Relaxed structures from a DFT study of the aqueous cleavage of the Zr-O bond of Zr(OH)3-OSi(OH)3 (a cluster model of a silicate of Zr) by HF2⁻; 3 further explicit waters

They can include metastable forms and fragments. Learned potentials proposed many of the starting structures.

The reactants' complex (2 F, 13 H, 10 O, 1 Si and 1 Zr atoms, charge -1, singlet), relaxed in B3LYP-D4 in a continuum of water:
27
pbc="F F F"
O -0.598 0.837 -3.564
Si -0.147 -0.06 -2.247
O -0.792 -1.554 -2.455
O 1.487 -0.121 -2.335
O -0.645 0.597 -0.863
Zr -0.579 1.067 1.116
O 1.076 2.524 0.693
O -1.906 2.555 1.063
O -0.424 1.037 3.121
F 2.79 1.205 -0.519
F -1.462 -2.661 -0.21
O -1.801 -0.757 1.31
O 1.044 -2.773 0.498
O 1.351 -0.203 1.15
H -1.544 0.872 -3.769
H -1.066 -2.022 -1.617
H 2.007 0.409 -1.668
H 0.817 3.352 0.261
H -2.242 3.009 0.277
H 1.834 2.104 0.142
H -0.05 0.454 3.794
H -1.694 -1.562 0.667
H -1.968 -1.104 2.199
H 1.144 -3.369 1.255
H 0.083 -2.826 0.242
H 2.039 0.162 0.534
H 1.247 -1.172 0.925

The products' complex (2 F, 13 H, 10 O, 1 Si and 1 Zr atoms, charge -1, singlet), relaxed in B3LYP-D4 in a continuum of water:
27
pbc="F F F"
O -0.418 0.944 1.991
Si -0.482 2.199 0.948
O -0.38 3.599 1.796
O -1.88 2.307 0.131
O 0.735 2.041 -0.157
Zr -1.238 -1.597 -1.323
O -2.409 0.126 -1.192
O -2.603 -2.977 -0.831
O 0.495 -0.113 -1.782
F 0.266 -2.894 -1.746
F -1.642 -1.565 -3.317
O -0.564 -1.343 0.676
O 3.008 1.082 0.812
O 2.127 -1.474 0.92
H -0.463 0.045 1.542
H 0.386 3.737 2.373
H -2.129 1.476 -0.392
H -2.86 0.418 -1.998
H -2.508 -3.91 -0.597
H 1.384 -0.502 -1.781
H -0.947 -1.973 1.304
H 3.752 1.115 0.192
H 1.134 -1.451 0.839
H 2.302 -1.891 1.777
H 1.629 1.759 0.197
H 2.743 0.124 0.859
H 0.562 0.717 -1.238

An intermediate (2 F, 13 H, 10 O, 1 Si and 1 Zr atoms, charge -1, singlet), relaxed in B3LYP-D4 in a continuum of water:
27
pbc="F F F"
O -2.544 -0.349 -0.817
Si -1.869 1.039 -0.282
O -1.371 1.968 -1.544
O -3.117 1.857 0.433
O -0.644 0.765 0.73
Zr 0.961 -0.221 1.478
O 2.321 0.746 0.305
O 1.056 0.813 3.199
O 0.658 -1.731 -0.266
F -1.757 -2.547 0.287
F 2.247 -1.64 2.13
O -0.645 -1.638 2.349
O 1.319 1.754 -1.939
O 0.743 -0.77 -2.789
H -2.268 -1.209 -0.386
H -0.401 1.951 -1.734
H -2.952 2.778 0.683
H 3.256 0.5 0.252
H 1.609 0.616 3.968
H 0.701 -1.372 -1.193
H -0.235 -2.166 -0.19
H -1.187 -2.074 1.609
H -0.337 -2.351 2.93
H 1.77 1.453 -1.097
H 1.893 2.419 -2.346
H -0.162 -0.771 -3.138
H 0.955 0.181 -2.632

An intermediate (2 F, 13 H, 10 O, 1 Si and 1 Zr atoms, charge -1, singlet), relaxed in B3LYP-D4 in a continuum of water:
27
pbc="F F F"
O -2.196 1.847 0.167
Si -0.938 1.571 -0.85
O -1.277 2.328 -2.275
O 0.384 2.344 -0.237
O -0.654 0.002 -1.031
Zr 0.2 -1.821 -0.676
O -0.794 -2.737 -2.176
O 1.58 -0.901 0.982
O -1.092 -2.094 0.932
F 1.189 -3.528 -0.184
F 1.865 -1.245 -1.767
O -1.919 0.064 2.207
O 2.644 1.295 -1.301
O 0.609 1.172 2.351
H -2.228 1.243 0.95
H -1.982 1.956 -2.825
H 1.248 2.03 -0.617
H -0.693 -3.663 -2.436
H 1.236 -0.14 1.535
H -0.951 -2.828 1.546
H -0.313 0.85 2.478
H -1.658 -0.802 1.764
H 2.464 -0.635 0.687
H 2.396 0.37 -1.537
H 2.909 1.71 -2.135
H 0.556 1.763 1.57
H -2.582 -0.153 2.879

An intermediate (2 F, 13 H, 10 O, 1 Si and 1 Zr atoms, charge -1, singlet), relaxed in B3LYP-D4 in a continuum of water:
27
pbc="F F F"
O -2.367 -1.33 -1.474
Si -0.788 -0.922 -1.525
O -0.517 -0.314 -3.011
O 0.224 -2.144 -1.177
O -0.494 0.238 -0.364
Zr 0.898 0.37 1.507
O 2.255 0.797 0.006
O 1.167 -1.683 1.188
O 2.042 0.582 3.075
F 0.151 2.297 1.543
F -0.869 -0.166 2.449
O -1.757 2.537 -0.28
O 1.925 0.817 -2.668
O -2.857 -1.529 1.205
H -2.679 -1.478 -0.543
H 0.384 0.107 -3.061
H 0.646 -2.081 -0.258
H 3.181 0.961 0.238
H 0.749 -2.297 1.809
H 2.622 0.662 3.839
H -1.533 3.133 -1.011
H 2.065 0.808 -1.677
H -1.038 1.082 -0.439
H -2.133 -1.044 1.668
H 2.651 0.285 -3.027
H -2.812 -2.433 1.55
H -1.115 2.746 0.436
